Relaxed point defects in In4As3P (Pmm2)

Each is one defect in a periodic cell, named by the atoms that it adds and removes. Nearby atoms may have rearranged, and its site needn't be the most stable one. Unless it was free, the lattice is the bulk crystal's, which may come from another functional.

One interstitial Cl atom (As18ClIn24P6, charge -1), relaxed in r2SCAN+rVV10:
49
Lattice="0 8.5309 -6.0316 0 8.5309 6.0316 12.7926 0 0" pbc="T T T"
As 6.315 8.447 -4.522
As 10.743 8.451 -4.515
As 2.129 8.556 -4.509
In 2.138 6.368 -3.057
In 6.351 6.327 -3.024
In 10.709 6.327 -3.022
In 2.133 10.711 -3.003
In 6.368 10.714 -3.017
In 10.693 10.723 -3.017
As 4.283 2.158 -1.506
As 12.776 2.164 -1.504
As 0.041 6.365 -1.497
As 4.231 6.361 -1.493
As 8.529 6.415 -1.544
As 0.023 10.693 -1.462
As 4.244 10.686 -1.462
As 8.528 14.845 -1.529
As 0.035 14.89 -1.495
As 4.224 14.887 -1.495
As 8.531 10.703 -1.384
In 8.525 4.315 0.035
In 0.016 8.515 -0.007
In 4.247 8.51 -0.004
In 8.527 8.529 0.023
In 0.031 4.276 0.074
In 4.235 4.268 0.076
In 0.022 12.804 0.09
In 4.248 12.8 0.086
In 8.532 12.798 0.133
Cl 8.532 2.135 1.502
P 2.133 4.233 1.514
P 6.311 4.335 1.503
P 10.744 4.344 1.499
As 2.131 8.528 1.544
As 6.372 8.505 1.519
As 10.684 8.509 1.517
P 2.135 12.793 1.535
P 6.369 12.804 1.509
P 10.693 12.805 1.512
In 6.396 10.703 2.939
In 10.664 10.706 2.941
In 2.128 6.319 2.975
In 6.354 6.349 3.016
In 10.7 6.353 3.014
In 2.133 10.713 3.032
As 8.529 10.694 4.407
In 0.026 8.518 6.007
In 4.233 8.513 6.008
In 8.531 8.486 5.982

One interstitial Cl atom (As18ClIn24P6, charge +1), loosely relaxed in r2SCAN+rVV10:
49
Lattice="0 8.5309 -6.0316 0 8.5309 6.0316 12.7926 0 0" pbc="T T T"
In 4.319 8.528 -6.006
As 10.722 9.271 -5.021
As 6.463 8.547 -4.493
As 2.204 8.52 -4.447
Cl 9.9 8.004 -3.304
In 2.186 6.31 -3.026
In 6.42 6.343 -3.03
In 2.172 10.707 -2.984
In 6.381 10.682 -2.951
In 10.71 11.062 -2.994
In 10.656 5.703 -2.522
As 8.436 2.31 -1.611
As 4.238 2.154 -1.47
As 12.761 2.175 -1.458
As 4.293 6.367 -1.475
As 0.015 10.692 -1.492
As 8.566 10.726 -1.494
As 0.004 14.857 -1.495
As 4.251 14.928 -1.489
As 8.524 14.907 -1.457
As 0.105 6.329 -1.424
As 4.265 10.656 -1.43
As 8.396 6.234 -1.292
In 4.252 8.499 0.047
In 8.527 8.541 -0.021
In 12.761 8.533 -0.002
In 4.236 12.814 0.049
In 4.28 4.259 0.086
In 0.034 12.779 0.113
In 8.486 12.799 0.118
In 0.081 4.249 0.169
In 8.433 4.161 0.26
P 10.669 4.486 1.482
As 2.095 8.533 1.537
As 6.403 8.536 1.538
As 10.643 8.564 1.519
P 2.143 12.773 1.534
P 6.343 12.834 1.488
P 10.661 12.756 1.496
P 2.188 4.245 1.573
P 6.324 4.227 1.631
In 6.289 10.756 2.941
In 2.135 6.356 3.005
In 6.396 6.363 3.031
In 2.111 10.702 3.032
In 10.645 10.691 2.998
In 10.64 6.465 3.051
In 8.418 8.664 5.815
In 0.198 8.464 5.98

One interstitial Cl atom (As18ClIn24P6, atomic moments summing to 0.6 μB), relaxed in r2SCAN+rVV10:
49
Lattice="0 8.5309 -6.0316 0 8.5309 6.0316 12.7926 0 0" pbc="T T T"
In 4.304 8.537 -5.999
As 6.448 8.539 -4.488
As 2.183 8.518 -4.447
Cl 9.807 7.972 -3.347
In 2.159 6.314 -3.008
In 6.438 6.346 -3.007
In 2.159 10.704 -2.979
In 10.697 10.915 -2.997
In 6.376 10.66 -2.925
In 10.595 5.794 -2.528
As 0.067 2.186 -1.537
As 4.255 2.159 -1.481
As 4.287 6.35 -1.475
As 0.01 10.684 -1.471
As 8.56 10.703 -1.467
As 0 14.869 -1.484
As 0.073 6.318 -1.409
As 4.252 10.651 -1.414
As 8.543 14.908 -1.443
As 8.36 6.166 -1.219
In 4.252 8.478 0.048
In 8.534 8.502 -0.022
In 12.766 8.523 0.014
In 4.266 12.845 0.021
In 4.277 4.248 0.103
In 0.014 12.786 0.119
In 8.515 12.79 0.124
In 0.029 4.207 0.156
In 8.443 4.086 0.295
As 10.777 1.072 0.741
P 10.663 4.441 1.541
As 2.108 8.526 1.541
As 6.407 8.535 1.534
As 10.642 8.58 1.534
P 2.169 12.821 1.487
P 10.663 12.763 1.533
P 6.356 12.852 1.48
P 2.161 4.238 1.565
P 6.315 4.21 1.661
In 6.306 10.769 2.927
In 2.123 6.344 3.01
In 6.423 6.367 3.034
In 10.649 6.461 3.039
In 2.171 10.748 2.961
In 10.661 10.704 3.048
As 8.417 10.792 4.425
As 4.262 6.42 4.519
In 8.487 8.631 5.904
In 0.16 8.498 5.981
